Relaxed crystal structures

Cu2Ga4Te7 (C2), relaxed in HSE06:
{"group": "C2", "cell": {"a": 13.407, "b": 6.058, "c": 9.475, "beta": 98.5}, "sites": [["Cu", "4c", 0.8583, 0, 0.5777], ["Ga", "4c", 0.7876, 0.491, 0.8551], ["Ga", "4c", 0.0683, 0.4865, 0.7131], ["Te", "4c", 0.9315, 0.2316, 0.7973], ["Te", "4c", 0.7148, 0.7436, 0.6379], ["Te", "2b", 0, 0.7539, 0.5], ["Te", "4c", 0.1357, 0.7573, 0.9305]]}

CuGaGeTe4 (I-4), relaxed in HSE06:
{"group": "I-4", "cell": {"a": 6.054, "c": 11.537}, "sites": [["Ge", "2a", 0, 0, 0], ["Cu", "2c", 0, 0.5, 0.25], ["Ga", "2d", 0, 0.5, 0.75], ["Te", "8g", 0.2563, 0.2614, 0.1192]]}

CuGaGeTe4 (I-4), relaxed in HSE06:
{"group": "I-4", "cell": {"a": 5.955, "c": 11.714}, "sites": [["Ga", "2a", 0, 0, 0], ["Cu", "2c", 0, 0.5, 0.25], ["Ge", "2d", 0, 0.5, 0.75], ["Te", "8g", 0.2677, 0.2664, 0.1183]]}

CuGaSnTe4 (I-4), relaxed in HSE06:
{"group": "I-4", "cell": {"a": 6.105, "c": 11.926}, "sites": [["Ga", "2a", 0, 0, 0], ["Cu", "2c", 0, 0.5, 0.25], ["Sn", "2d", 0, 0.5, 0.75], ["Te", "8g", 0.2505, 0.2729, 0.1147]]}

CuGaGe2Te6 (C222), relaxed in HSE06:
{"group": "C222", "cell": {"a": 6.007, "b": 17.015, "c": 6.07}, "sites": [["Cu", "2a", 0, 0, 0], ["Ga", "2c", 0.5, 0, 0.5], ["Ge", "4g", 0, 0.3336, 0], ["Te", "8l", 0.2325, 0.09, 0.2644], ["Te", "4k", 0.25, 0.25, 0.7402]]}

CuHgGaGeTe5 (C2), relaxed in HSE06:
{"group": "C2", "cell": {"a": 13.749, "b": 6.052, "c": 13.349, "beta": 88.64}, "sites": [["Hg", "2a", 0, 0, 0], ["Hg", "2b", 0, 0.5189, 0.5], ["Ga", "4c", 0.7957, 0.5078, 0.8973], ["Ge", "4c", 0.8952, -0.0046, 0.6984], ["Cu", "4c", 0.1952, -0.0043, 0.6064], ["Te", "4c", 0.154, 0.72, 0.9379], ["Te", "4c", 0.9526, 0.2783, 0.8367], ["Te", "4c", 0.7394, 0.7667, 0.7496], ["Te", "4c", 0.0504, 0.7608, 0.6714], ["Te", "4c", 0.8363, 0.2369, 0.5498]]}

Cu3Hg2Ga3Sn4Te16 (P-4), relaxed in HSE06:
{"group": "P-4", "cell": {"a": 8.736, "c": 12.117}, "sites": [["Hg", "1a", 0, 0, 0], ["Ga", "1b", 0, 0, 0.5], ["Cu", "1c", 0.5, 0.5, 0], ["Hg", "1d", 0.5, 0.5, 0.5], ["Ga", "2g", 0, 0.5, 0.0033], ["Cu", "2g", 0, 0.5, 0.5044], ["Sn", "4h", 0.2497, 0.2529, 0.7447], ["Te", "4h", 0.0241, 0.7377, 0.8667], ["Te", "4h", 0.5136, 0.2517, 0.8761], ["Te", "4h", 0.0176, 0.2519, 0.3777], ["Te", "4h", 0.523, 0.7618, 0.3681]]}

Cu3Hg2Ga3Sn4Se16 (P-4), relaxed in r2SCAN:
{"group": "P-4", "cell": {"a": 8.09, "c": 11.276}, "sites": [["Hg", "1a", 0, 0, 0], ["Ga", "1b", 0, 0, 0.5], ["Cu", "1c", 0.5, 0.5, 0], ["Hg", "1d", 0.5, 0.5, 0.5], ["Ga", "2g", 0, 0.5, 0.003], ["Cu", "2g", 0, 0.5, 0.5054], ["Sn", "4h", 0.2507, 0.255, 0.7445], ["Se", "4h", 0.0234, 0.7335, 0.8663], ["Se", "4h", 0.5122, 0.2501, 0.8777], ["Se", "4h", 0.0134, 0.2517, 0.3796], ["Se", "4h", 0.5246, 0.7647, 0.365]]}

Cu3Hg2Ga3Ge4Te16 (P-4), relaxed in r2SCAN:
{"group": "P-4", "cell": {"a": 8.674, "c": 11.665}, "sites": [["Hg", "1a", 0, 0, 0], ["Ga", "1b", 0, 0, 0.5], ["Cu", "1c", 0.5, 0.5, 0], ["Hg", "1d", 0.5, 0.5, 0.5], ["Ga", "2g", 0, 0.5, 0.0022], ["Cu", "2g", 0, 0.5, 0.5039], ["Ge", "4h", 0.2499, 0.2516, 0.7456], ["Te", "4h", 0.0142, 0.7393, 0.8595], ["Te", "4h", 0.5037, 0.2548, 0.8719], ["Te", "4h", 0.0069, 0.2561, 0.3741], ["Te", "4h", 0.5089, 0.7635, 0.3636]]}

Cu3Hg2Ga3Ge4Te16 (P-4), relaxed in HSE06:
{"group": "P-4", "cell": {"a": 8.736, "c": 11.596}, "sites": [["Hg", "1a", 0, 0, 0], ["Ga", "1b", 0, 0, 0.5], ["Cu", "1c", 0.5, 0.5, 0], ["Hg", "1d", 0.5, 0.5, 0.5], ["Ga", "2g", 0, 0.5, 0.0028], ["Cu", "2g", 0, 0.5, 0.505], ["Ge", "4h", 0.2489, 0.2516, 0.7456], ["Te", "4h", 0.0113, 0.7392, 0.8603], ["Te", "4h", 0.4997, 0.2521, 0.8712], ["Te", "4h", 0.0041, 0.2528, 0.3729], ["Te", "4h", 0.5073, 0.7608, 0.3622]]}

Cu3Hg2Ga3Si4Te16 (P-4), relaxed in HSE06:
{"group": "P-4", "cell": {"a": 8.774, "c": 11.305}, "sites": [["Hg", "1a", 0, 0, 0], ["Ga", "1b", 0, 0, 0.5], ["Cu", "1c", 0.5, 0.5, 0], ["Hg", "1d", 0.5, 0.5, 0.5], ["Ga", "2g", 0, 0.5, 0.004], ["Cu", "2g", 0, 0.5, 0.5051], ["Si", "4h", 0.2477, 0.2518, 0.7461], ["Te", "4h", 0.0046, 0.7394, 0.8578], ["Te", "4h", 0.4921, 0.2522, 0.8677], ["Te", "4h", 0.9962, 0.2524, 0.3695], ["Te", "4h", 0.4995, 0.7606, 0.3591]]}

Cu3Hg2Ga3Ge4Te16 (P-4), relaxed in HSE06:
{"group": "P-4", "cell": {"a": 6.159, "c": 23.225}, "sites": [["Hg", "1a", 0, 0, 0], ["Hg", "1c", 0.5, 0.5, 0], ["Cu", "1b", 0, 0, 0.5], ["Ga", "1d", 0.5, 0.5, 0.5], ["Ga", "2e", 0, 0, 0.255], ["Cu", "2f", 0.5, 0.5, 0.2564], ["Ge", "2g", 0, 0.5, 0.8674], ["Ge", "2g", 0, 0.5, 0.3778], ["Te", "4h", 0.2423, 0.2599, 0.0769], ["Te", "4h", 0.7501, 0.2581, 0.1921], ["Te", "4h", 0.7437, 0.754, 0.3193], ["Te", "4h", 0.2535, 0.757, 0.4363]]}

Cu3Hg2Ga3Ge4Te16 (P2), relaxed in HSE06:
{"group": "P2", "cell": {"a": 6.013, "b": 23.79, "c": 6.019, "beta": 90.18}, "sites": [["Hg", "1a", 0, 0, 0], ["Hg", "1c", 0.5, 0.1388, 0], ["Ge", "1b", 0, 0.1428, 0.5], ["Ga", "1d", 0.5, 0.271, 0.5], ["Cu", "1b", 0, 0.3923, 0.5], ["Ge", "1c", 0.5, 0.3939, 0], ["Ga", "1a", 0, 0.5161, 0], ["Cu", "1c", 0.5, 0.637, 0], ["Ge", "1b", 0, 0.6378, 0.5], ["Ga", "1d", 0.5, 0.7607, 0.5], ["Cu", "1b", 0, 0.8809, 0.5], ["Ge", "1c", 0.5, 0.8806, 0], ["Te", "2e", 0.2558, 0.0734, 0.2944], ["Te", "2e", 0.2167, 0.2142, 0.7553], ["Te", "2e", 0.7622, 0.3286, 0.768], ["Te", "2e", 0.7357, 0.4571, 0.2646], ["Te", "2e", 0.264, 0.5728, 0.2675], ["Te", "2e", 0.2355, 0.7013, 0.7642], ["Te", "2e", 0.7684, 0.816, 0.7708], ["Te", "2e", 0.7135, 0.9443, 0.2788]]}
